Relaxed structures: P2/c NiWO4(120) on P21/c TaON(100)

1 cell of NiWO4(120) on 2 of TaON(100), with [001] along [010]; the film is strained by +2.9% and −3.4% in the plane and +0.8% along its normal. The learned potential PET-MAD placed the film on the substrate, for up to three pairs of terminations. DFT then relaxed up to 6 Å on each side of the interface, with the rest of the substrate held and the rest of the film rigid, and the same atoms of each slab alone.

The interface (32 N, 16 Ni, 96 O, 32 Ta and 16 W atoms), relaxed in r2SCAN+rVV10:
192
Lattice="5.0313 0 0 0 10.3478 0 0 0 53.76" pbc="T T F"
O 1.169 0.209 6.948
O 1.349 2.797 6.947
O 1.169 5.383 6.948
O 1.349 7.971 6.947
Ta 2.158 1.402 8.089
Ta 0.357 3.987 8.093
Ta 2.158 6.575 8.089
Ta 0.357 9.161 8.093
N 3.767 0.172 8.68
N 3.779 2.757 8.683
N 3.767 5.346 8.68
N 3.779 7.931 8.683
N 1.295 0.059 9.434
N 1.22 2.645 9.435
N 1.295 5.233 9.434
N 1.22 7.819 9.435
Ta 4.754 1.399 10.049
Ta 2.793 3.986 10.047
Ta 4.754 6.573 10.049
Ta 2.793 9.16 10.047
O 3.395 2.288 11.175
O 4.152 4.875 11.174
O 3.395 7.462 11.175
O 4.152 10.049 11.174
O 0.858 1.373 11.828
O 1.659 3.96 11.827
O 0.858 6.547 11.828
O 1.659 9.134 11.827
Ta 2.291 2.242 12.932
Ta 0.225 4.829 12.932
Ta 2.291 7.416 12.932
Ta 0.225 10.003 12.932
N 3.742 0.995 13.663
N 3.805 3.582 13.663
N 3.742 6.169 13.663
N 3.805 8.756 13.663
N 1.29 0.886 14.222
N 1.226 3.473 14.222
N 1.29 6.06 14.222
N 1.226 8.647 14.222
Ta 4.807 2.226 14.953
Ta 2.74 4.813 14.953
Ta 4.807 7.4 14.953
Ta 2.74 9.987 14.953
O 4.168 0.496 16.078
O 3.379 3.083 16.078
O 4.168 5.67 16.078
O 3.379 8.257 16.078
O 0.864 2.208 16.696
O 1.652 4.795 16.696
O 0.864 7.382 16.696
O 1.652 9.969 16.696
Ta 0.225 0.478 17.82
Ta 2.291 3.065 17.82
Ta 0.225 5.652 17.82
Ta 2.291 8.239 17.82
N 3.742 1.818 18.551
N 3.805 4.405 18.551
N 3.742 6.992 18.551
N 3.805 9.579 18.551
N 1.29 1.709 19.11
N 1.226 4.296 19.11
N 1.29 6.883 19.11
N 1.226 9.47 19.11
Ta 2.74 0.463 19.841
Ta 4.807 3.049 19.841
Ta 2.74 5.636 19.841
Ta 4.807 8.223 19.841
O 3.359 3.894 20.947
O 4.177 6.503 20.948
O 4.163 1.319 20.969
O 3.382 9.091 20.972
O 1.634 0.435 21.613
O 0.852 3.025 21.593
O 1.645 5.611 21.585
O 0.887 8.205 21.596
Ta 0.236 1.291 22.739
Ta 2.255 3.879 22.697
Ta 0.264 6.502 22.694
Ta 2.284 9.087 22.749
N 3.821 5.228 23.291
N 3.787 0.072 23.432
N 3.716 2.65 23.392
N 3.768 7.821 23.375
N 1.283 2.558 24.032
N 1.236 5.141 24.065
N 1.301 7.712 24.06
N 1.23 10.329 24.107
Ta 4.719 3.921 24.65
Ta 2.849 6.446 24.639
Ta 2.802 1.372 24.791
Ta 4.755 9.056 24.756
O 3.532 4.918 25.747
O 4.236 2.331 25.802
O 3.837 7.537 25.863
O 3.594 10.204 25.875
O 0.652 9.037 26.65
Ni 0.059 0.786 26.797
O 1.845 1.69 26.798
O 4.78 6.135 27.842
W 4.779 7.909 27.89
O 3.337 3.654 28.252
O 3.203 8.552 28.276
O 4.038 1.031 28.4
W 2.479 2.164 28.521
Ni 4.981 4.591 29.002
O 0.858 2.821 29.277
O 1.487 0.483 29.384
O 0.667 8.193 29.408
O 1.678 5.468 29.454
Ni 2.388 9.115 29.958
W 4.958 1.152 30.295
O 3.354 2.172 30.449
O 3.222 7.445 30.699
O 4.167 9.94 30.675
O 4.076 4.862 30.767
W 2.466 5.814 30.973
Ni 4.949 8.232 31.386
O 0.73 1.57 31.845
O 1.641 9.261 31.817
O 1.562 4.223 31.874
O 0.856 6.552 31.876
Ni 2.489 2.524 32.325
W 5.006 4.96 32.758
O 3.401 5.897 32.948
O 3.279 0.777 33.08
O 4.192 3.378 33.054
O 4.065 8.605 33.187
W 2.468 9.56 33.377
Ni 4.978 1.604 33.804
O 1.679 2.668 34.209
O 0.766 5.23 34.344
O 1.578 7.991 34.273
O 0.864 10.256 34.278
Ni 2.497 6.296 34.748
W 5.006 8.688 35.176
O 3.407 9.641 35.364
O 3.285 4.52 35.496
O 4.198 7.122 35.47
O 4.071 2.001 35.603
W 2.473 2.956 35.793
Ni 4.984 5.348 36.22
O 1.684 6.412 36.624
O 1.583 1.387 36.689
O 0.87 3.652 36.693
O 0.772 8.973 36.759
Ni 2.502 10.039 37.164
W 5.012 2.084 37.591
O 3.413 3.037 37.779
O 4.204 0.518 37.885
O 3.291 8.264 37.911
O 4.077 5.744 38.018
W 2.479 6.7 38.208
Ni 4.99 9.091 38.636
O 1.69 10.155 39.04
O 1.589 5.13 39.104
O 0.876 7.395 39.109
O 0.778 2.369 39.175
Ni 2.508 3.435 39.58
W 5.018 5.827 40.007
O 3.418 6.78 40.195
O 3.296 1.659 40.327
O 4.209 4.261 40.301
O 4.082 9.488 40.434
W 2.485 0.095 40.624
Ni 4.981 2.507 41.127
O 0.922 0.833 41.538
O 1.601 8.878 41.528
O 1.719 3.512 41.625
O 0.775 6.126 41.579
Ni 2.556 7.194 41.968
W 0.006 9.604 42.448
O 3.437 0.206 42.644
O 4.298 7.977 42.703
O 3.304 5.438 42.821
O 4.103 2.875 43.023
W 2.526 3.868 43.167
Ni 0.073 6.309 43.545
O 1.843 7.328 43.935
O 0.758 9.936 43.982
O 1.558 2.255 44.145
O 1.063 4.652 44.221
Ni 2.523 0.478 44.457
W 4.971 2.84 45.016
O 3.482 4.024 45.139
O 4.366 7.002 45.272
O 4.128 1.359 45.351
W 2.726 7.613 45.47
O 2.737 9.343 45.811
Ni 1.936 4.723 46.122
O 0.69 3.309 46.56
O 2.005 6.546 46.715

The strained slab of P2/c NiWO4(120) alone (16 Ni, 64 O and 16 W atoms), relaxed in r2SCAN+rVV10:
96
Lattice="5.0313 0 0 0 10.3478 0 0 0 33.6" pbc="T T F"
O 0.385 8.885 6.834
O 1.715 1.827 7.035
Ni 0.598 0.312 7.471
O 4.636 6.135 7.797
W 4.694 7.875 8.128
O 3.365 3.739 8.244
O 3.065 8.532 8.311
O 4.047 1.097 8.435
W 2.515 2.252 8.569
Ni 4.981 4.614 9.029
O 1.41 0.436 9.336
O 0.887 2.848 9.458
O 1.649 5.51 9.528
O 0.626 8.138 9.626
Ni 2.356 9.124 10.045
W 4.937 1.234 10.387
O 3.357 2.212 10.559
O 4.159 9.994 10.732
O 4.062 4.894 10.838
O 3.206 7.467 10.791
W 2.451 5.823 11.046
Ni 4.925 8.276 11.512
O 0.751 1.58 11.929
O 1.65 9.306 11.924
O 1.564 4.264 11.976
O 0.847 6.58 11.976
Ni 2.487 2.569 12.435
W 5.002 5.021 12.869
O 3.402 5.948 13.058
O 3.28 0.827 13.191
O 4.193 3.429 13.165
O 4.066 8.655 13.298
W 2.468 9.611 13.488
Ni 4.979 1.654 13.915
O 1.679 2.719 14.319
O 1.578 8.041 14.384
O 0.865 10.306 14.388
O 0.767 5.28 14.454
Ni 2.497 6.346 14.859
W 5.007 8.738 15.286
O 3.408 9.691 15.474
O 3.286 4.57 15.606
O 4.199 7.172 15.58
O 4.072 2.051 15.713
W 2.474 3.006 15.903
Ni 4.985 5.398 16.33
O 1.685 6.462 16.735
O 1.584 1.437 16.799
O 0.871 3.702 16.804
O 0.773 9.023 16.87
Ni 2.503 10.089 17.274
W 5.013 2.134 17.702
O 3.413 3.087 17.89
O 4.204 0.568 17.996
O 3.291 8.314 18.022
O 4.077 5.794 18.129
W 2.48 6.75 18.319
Ni 4.99 9.142 18.746
O 1.59 5.181 19.215
O 0.876 7.445 19.219
O 1.69 10.206 19.15
O 0.778 2.419 19.285
Ni 2.509 3.485 19.69
W 5.018 5.877 20.117
O 3.419 6.83 20.305
O 3.297 1.71 20.437
O 4.21 4.311 20.411
O 4.083 9.538 20.544
W 2.485 0.145 20.734
Ni 4.981 2.557 21.238
O 0.923 0.883 21.649
O 1.601 8.928 21.639
O 1.719 3.562 21.736
O 0.775 6.176 21.69
Ni 2.556 7.244 22.079
W 0.006 9.655 22.558
O 3.438 0.256 22.755
O 4.299 8.027 22.813
O 3.304 5.488 22.932
O 4.104 2.925 23.133
W 2.527 3.918 23.277
Ni 0.073 6.359 23.655
O 1.844 7.378 24.046
O 0.758 9.986 24.092
O 1.559 2.306 24.255
O 1.063 4.703 24.331
Ni 2.523 0.529 24.567
W 4.971 2.89 25.127
O 3.483 4.074 25.249
O 4.366 7.052 25.382
O 4.129 1.409 25.461
W 2.727 7.663 25.581
O 2.738 9.393 25.921
Ni 1.936 4.774 26.232
O 0.691 3.359 26.67
O 2.005 6.596 26.825
